Relaxed structures from a DFT study of the etch step (*Ge)2(*GeH)SiH + HF(g) → (*Ge)(*GeH)SiHF + *GeH (HF breaking the Si-Ge back bond) on Si0.5Ge0.5(100)-(2×1), with one H on each dimer atom

They can include metastable forms, forms that only their symmetry keeps from distorting, and reference structures, such as a clean host or a free molecule. Many lattices were held, and may come from another functional. Learned potentials proposed many of the starting structures, and made any amorphous part.

A slab (1 F, 28 Ge, 25 H and 28 Si atoms), relaxed in r2SCAN+rVV10 with the first 32 atoms held:
82
Lattice="11.0667 0 0 0 11.0667 0 0 0 25" pbc="T T F"
H 3.598 0.842 6.015
H 9.121 0.841 6.005
H 4.704 1.916 6.021
H 10.257 1.954 6.036
H 0.807 3.582 6.037
H 6.372 3.599 6.016
H 1.93 4.685 6.029
H 7.483 4.721 6.046
H 9.133 6.326 6.044
H 3.584 6.371 6
H 4.724 7.489 6.036
H 10.237 7.505 6.044
H 0.831 9.102 6.049
H 6.342 9.119 6.042
H 1.928 10.234 6.016
H 7.467 10.225 6.018
Ge 2.767 0 6.959
Ge 8.3 0 6.959
Si 0 2.767 6.959
Ge 5.533 2.767 6.959
Ge 2.767 5.533 6.959
Si 8.3 5.533 6.959
Si 0 8.3 6.959
Si 5.533 8.3 6.959
Si 1.383 1.383 8.343
Ge 6.917 1.383 8.343
Si 4.15 4.15 8.343
Ge 9.683 4.15 8.343
Si 1.383 6.917 8.343
Si 6.917 6.917 8.343
Ge 4.15 9.683 8.343
Ge 9.683 9.683 8.343
Si 2.725 2.806 9.675
Si 0.056 5.509 9.706
Ge 5.53 5.536 9.727
Ge 2.753 8.279 9.746
Si 8.258 8.301 9.687
Si 5.548 11.048 9.72
Ge 0 0.044 9.766
Ge 8.333 2.742 9.793
Ge 4.114 1.383 10.997
Ge 9.67 6.901 10.987
Si 1.368 4.12 11.139
Si 6.932 4.165 11.067
Si 1.4 9.704 11.068
Si 9.72 1.401 11.237
Ge 4.157 6.919 11.232
Ge 6.906 9.665 11.173
Ge 5.535 2.776 12.378
Si 8.276 5.549 12.357
Ge 11.058 8.32 12.375
Si 2.762 11.059 12.377
Si 0.044 2.757 12.591
Ge 2.727 5.484 12.628
Ge 8.35 11.053 12.64
Si 5.534 8.308 12.65
Ge 9.644 4.249 13.838
Si 6.988 6.842 13.847
Si 4.079 9.773 13.849
Si 1.453 1.282 13.853
Ge 6.827 1.419 13.941
Ge 1.287 6.977 13.945
Si 9.787 9.607 13.925
Ge 4.219 4.067 13.97
Si 4.991 0.447 15.129
Ge 7.773 3.334 15.127
Si 6.059 5.088 15.121
Si 10.519 6.05 15.146
Ge 8.794 7.784 15.13
Ge 2.264 8.869 15.141
Si 0.507 10.585 15.098
Ge 3.254 2.17 15.179
H 5.353 0.025 16.514
F 10.928 2.685 16.526
H 5.742 5.488 16.524
H 10.844 5.644 16.543
H 0.163 10.967 16.495
H 2.838 2.514 16.624
H 10.009 2.838 16.586
H 8.212 3.002 16.594
H 8.361 8.155 16.566
H 2.672 8.525 16.592

A slab (1 F, 28 Ge, 25 H and 28 Si atoms), relaxed in r2SCAN+rVV10 with the first 32 atoms held:
82
Lattice="11.0667 0 0 0 11.0667 0 0 0 25" pbc="T T F"
H 3.598 0.842 6.015
H 9.121 0.841 6.005
H 4.704 1.916 6.021
H 10.257 1.954 6.036
H 0.807 3.582 6.037
H 6.372 3.599 6.016
H 1.93 4.685 6.029
H 7.483 4.721 6.046
H 9.133 6.326 6.044
H 3.584 6.371 6
H 4.724 7.489 6.036
H 10.237 7.505 6.044
H 0.831 9.102 6.049
H 6.342 9.119 6.042
H 1.928 10.234 6.016
H 7.467 10.225 6.018
Ge 2.767 0 6.959
Ge 8.3 0 6.959
Si 0 2.767 6.959
Ge 5.533 2.767 6.959
Ge 2.767 5.533 6.959
Si 8.3 5.533 6.959
Si 0 8.3 6.959
Si 5.533 8.3 6.959
Si 1.383 1.383 8.343
Ge 6.917 1.383 8.343
Si 4.15 4.15 8.343
Ge 9.683 4.15 8.343
Si 1.383 6.917 8.343
Si 6.917 6.917 8.343
Ge 4.15 9.683 8.343
Ge 9.683 9.683 8.343
Si 2.725 2.807 9.675
Si 0.056 5.509 9.706
Ge 5.529 5.536 9.728
Ge 2.751 8.282 9.747
Si 8.258 8.301 9.687
Si 5.548 11.048 9.72
Ge 11.065 0.046 9.766
Ge 8.332 2.743 9.793
Ge 4.114 1.383 10.996
Ge 9.669 6.9 10.988
Si 1.368 4.121 11.139
Si 6.932 4.166 11.069
Si 1.397 9.706 11.069
Si 9.719 1.402 11.238
Ge 4.156 6.921 11.232
Ge 6.907 9.665 11.173
Ge 5.534 2.775 12.378
Si 8.276 5.55 12.359
Ge 11.057 8.321 12.375
Si 2.761 11.061 12.376
Si 0.044 2.758 12.591
Ge 2.725 5.486 12.627
Ge 8.349 11.054 12.641
Si 5.535 8.31 12.65
Ge 9.644 4.25 13.84
Si 6.988 6.844 13.848
Si 4.079 9.775 13.847
Si 1.453 1.284 13.853
Ge 6.825 1.42 13.942
Ge 1.287 6.979 13.945
Si 9.786 9.608 13.927
Ge 4.217 4.068 13.967
Si 4.989 0.449 15.13
Ge 7.77 3.338 15.126
Si 6.056 5.091 15.12
Si 10.52 6.05 15.148
Ge 8.794 7.784 15.133
Ge 2.265 8.872 15.137
Si 0.507 10.587 15.097
Ge 3.253 2.173 15.18
H 5.353 0.025 16.514
H 5.739 5.489 16.523
H 10.847 5.643 16.544
H 0.165 10.968 16.495
H 2.836 2.517 16.624
F 10.881 2.676 16.618
H 9.96 2.831 16.636
H 8.205 3.005 16.595
H 8.361 8.153 16.57
H 2.674 8.527 16.587

A slab (1 F, 28 Ge, 25 H and 28 Si atoms), relaxed in r2SCAN+rVV10 with the first 32 atoms held:
82
Lattice="11.0667 0 0 0 11.0667 0 0 0 25" pbc="T T F"
H 3.598 0.842 6.015
H 9.121 0.841 6.005
H 4.704 1.916 6.021
H 10.257 1.954 6.036
H 0.807 3.582 6.037
H 6.372 3.599 6.016
H 1.93 4.685 6.029
H 7.483 4.721 6.046
H 9.133 6.326 6.044
H 3.584 6.371 6
H 4.724 7.489 6.036
H 10.237 7.505 6.044
H 0.831 9.102 6.049
H 6.342 9.119 6.042
H 1.928 10.234 6.016
H 7.467 10.225 6.018
Ge 2.767 0 6.959
Ge 8.3 0 6.959
Si 0 2.767 6.959
Ge 5.533 2.767 6.959
Ge 2.767 5.533 6.959
Si 8.3 5.533 6.959
Si 0 8.3 6.959
Si 5.533 8.3 6.959
Si 1.383 1.383 8.343
Ge 6.917 1.383 8.343
Si 4.15 4.15 8.343
Ge 9.683 4.15 8.343
Si 1.383 6.917 8.343
Si 6.917 6.917 8.343
Ge 4.15 9.683 8.343
Ge 9.683 9.683 8.343
Si 2.724 2.806 9.674
Si 0.056 5.51 9.706
Ge 5.533 5.534 9.73
Ge 2.753 8.279 9.746
Si 8.257 8.3 9.688
Si 5.548 11.048 9.72
Ge 11.063 0.049 9.765
Ge 8.331 2.743 9.794
Ge 4.119 1.389 10.996
Ge 9.664 6.895 10.989
Si 1.369 4.123 11.138
Si 6.934 4.165 11.074
Si 1.397 9.706 11.063
Si 9.716 1.402 11.24
Ge 4.157 6.918 11.231
Ge 6.907 9.666 11.173
Ge 5.529 2.785 12.385
Si 8.283 5.54 12.371
Ge 11.047 8.328 12.364
Si 2.768 11.056 12.367
Si 0.039 2.764 12.59
Ge 2.73 5.482 12.627
Si 5.542 8.3 12.648
Ge 8.337 11.062 12.645
Si 1.462 1.288 13.834
Si 4.095 9.779 13.842
Ge 6.826 1.439 13.947
Ge 9.637 4.236 13.868
Si 6.99 6.833 13.854
Ge 1.272 6.974 13.919
Si 9.775 9.608 13.922
Ge 4.221 4.082 13.983
Si 4.992 0.455 15.129
Si 6.068 5.083 15.138
Ge 8.796 7.782 15.135
Ge 2.252 8.881 15.095
Si 0.497 10.6 15.079
Ge 3.254 2.179 15.175
Ge 7.778 3.326 15.176
Si 10.524 6.051 15.15
H 5.347 0.027 16.514
H 5.751 5.5 16.532
H 10.873 5.662 16.546
H 0.17 10.995 16.48
H 2.818 2.509 16.617
H 8.193 2.979 16.624
H 8.367 8.158 16.571
H 2.653 8.518 16.564
F 2.883 5.776 16.67
H 2.767 6.701 16.661

A slab (1 F, 28 Ge, 25 H and 28 Si atoms), relaxed in r2SCAN+rVV10 with the first 32 atoms held:
82
Lattice="11.0667 0 0 0 11.0667 0 0 0 25" pbc="T T F"
H 3.598 0.842 6.015
H 9.121 0.841 6.005
H 4.704 1.916 6.021
H 10.257 1.954 6.036
H 0.807 3.582 6.037
H 6.372 3.599 6.016
H 1.93 4.685 6.029
H 7.483 4.721 6.046
H 9.133 6.326 6.044
H 3.584 6.371 6
H 4.724 7.489 6.036
H 10.237 7.505 6.044
H 0.831 9.102 6.049
H 6.342 9.119 6.042
H 1.928 10.234 6.016
H 7.467 10.225 6.018
Ge 2.767 0 6.959
Ge 8.3 0 6.959
Si 0 2.767 6.959
Ge 5.533 2.767 6.959
Ge 2.767 5.533 6.959
Si 8.3 5.533 6.959
Si 0 8.3 6.959
Si 5.533 8.3 6.959
Si 1.383 1.383 8.343
Ge 6.917 1.383 8.343
Si 4.15 4.15 8.343
Ge 9.683 4.15 8.343
Si 1.383 6.917 8.343
Si 6.917 6.917 8.343
Ge 4.15 9.683 8.343
Ge 9.683 9.683 8.343
Si 2.711 2.806 9.672
Si 0.052 5.508 9.705
Ge 5.564 5.52 9.716
Ge 2.749 8.282 9.741
Si 8.256 8.291 9.692
Si 5.55 11.043 9.717
Ge 11.059 0.063 9.772
Ge 8.335 2.744 9.801
Ge 4.1 1.375 10.977
Ge 9.653 6.874 10.998
Si 1.357 4.123 11.143
Si 6.953 4.165 11.099
Si 1.383 9.706 11.059
Ge 4.198 6.922 11.176
Ge 6.91 9.66 11.174
Si 9.719 1.425 11.27
Ge 5.521 2.756 12.354
Si 8.29 5.546 12.433
Ge 11.031 8.317 12.352
Si 2.748 11.056 12.366
Ge 2.793 5.48 12.54
Si 5.518 8.307 12.638
Ge 8.348 11.042 12.644
Si 0.028 2.802 12.655
Si 1.441 1.274 13.846
Ge 1.412 7.029 13.788
Si 4.058 9.767 13.84
Ge 6.782 1.381 13.909
Ge 4.208 4.054 13.937
Si 6.94 6.842 13.865
Si 9.78 9.58 13.931
Ge 9.587 4.242 14.003
H 0.467 6.1 14.559
Si 4.967 0.429 15.117
Si 6.023 5.055 15.121
Ge 2.264 8.856 15.14
Si 0.502 10.567 15.093
Ge 3.244 2.165 15.16
Ge 7.68 3.241 15.161
Ge 8.649 7.887 15.199
Si 9.792 5.849 15.849
H 5.34 0.018 16.502
H 5.667 5.461 16.512
H 8.034 8.479 16.491
H 0.156 10.972 16.486
H 2.828 2.527 16.603
H 8.045 2.876 16.618
H 2.67 8.462 16.574
H 8.835 5.284 16.848
F 0.051 6.019 16.751

A slab (1 F, 28 Ge, 25 H and 28 Si atoms), relaxed in r2SCAN+rVV10 with the first 32 atoms held:
82
Lattice="11.0667 0 0 0 11.0667 0 0 0 25" pbc="T T F"
H 3.598 0.842 6.015
H 9.121 0.841 6.006
H 4.704 1.916 6.021
H 10.257 1.954 6.036
H 0.807 3.582 6.037
H 6.372 3.599 6.017
H 1.93 4.685 6.029
H 7.483 4.721 6.046
H 9.133 6.326 6.044
H 3.584 6.371 6
H 4.724 7.488 6.036
H 10.237 7.505 6.044
H 0.831 9.102 6.049
H 6.342 9.119 6.042
H 1.928 10.234 6.017
H 7.467 10.225 6.018
Ge 2.767 0 6.959
Ge 8.3 0 6.959
Si 0 2.767 6.959
Ge 5.533 2.767 6.959
Ge 2.767 5.533 6.959
Si 8.3 5.533 6.959
Si 0 8.3 6.959
Si 5.533 8.3 6.959
Si 1.383 1.383 8.343
Ge 6.917 1.383 8.343
Si 4.15 4.15 8.343
Ge 9.683 4.15 8.343
Si 1.383 6.917 8.343
Si 6.917 6.917 8.343
Ge 4.15 9.683 8.343
Ge 9.683 9.683 8.343
Si 2.724 2.819 9.674
Si 0.057 5.515 9.705
Ge 5.515 5.543 9.737
Si 8.262 8.303 9.69
Si 5.551 11.047 9.717
Ge 0.011 0.015 9.751
Ge 8.325 2.75 9.785
Ge 2.751 8.277 9.756
Ge 4.121 1.398 10.98
Ge 9.685 6.913 10.994
Si 1.366 4.134 11.144
Si 6.931 4.183 11.068
Si 1.394 9.684 11.093
Si 9.712 1.365 11.175
Ge 6.905 9.662 11.173
Ge 4.132 6.919 11.269
Ge 5.529 2.797 12.374
Si 8.296 5.56 12.354
Ge 11.04 8.317 12.435
Si 2.785 11.061 12.35
Si 0.041 2.694 12.501
Ge 8.333 0.019 12.62
Ge 2.677 5.501 12.703
Si 5.553 8.299 12.66
Ge 9.607 4.113 13.72
Si 1.478 1.298 13.802
Si 4.127 9.813 13.823
Ge 6.838 1.465 13.936
Si 7.026 6.841 13.866
Si 9.771 9.679 13.926
Ge 4.237 4.096 13.982
Ge 1.256 7.033 14.081
H 10.574 5.038 14.472
Si 5.016 0.477 15.115
Si 6.102 5.083 15.137
Ge 2.325 8.962 15.127
Si 0.526 10.641 15.075
Ge 3.265 2.186 15.155
Ge 7.814 3.328 15.172
Ge 8.681 7.969 15.204
Si 10.708 6.843 15.9
H 0.185 0.004 16.463
H 5.364 0.045 16.5
H 5.771 5.495 16.532
H 8.026 8.548 16.482
H 2.813 2.507 16.597
H 8.265 2.971 16.603
H 2.73 8.664 16.589
F 10.513 5.474 16.727
H 0.194 7.77 16.932
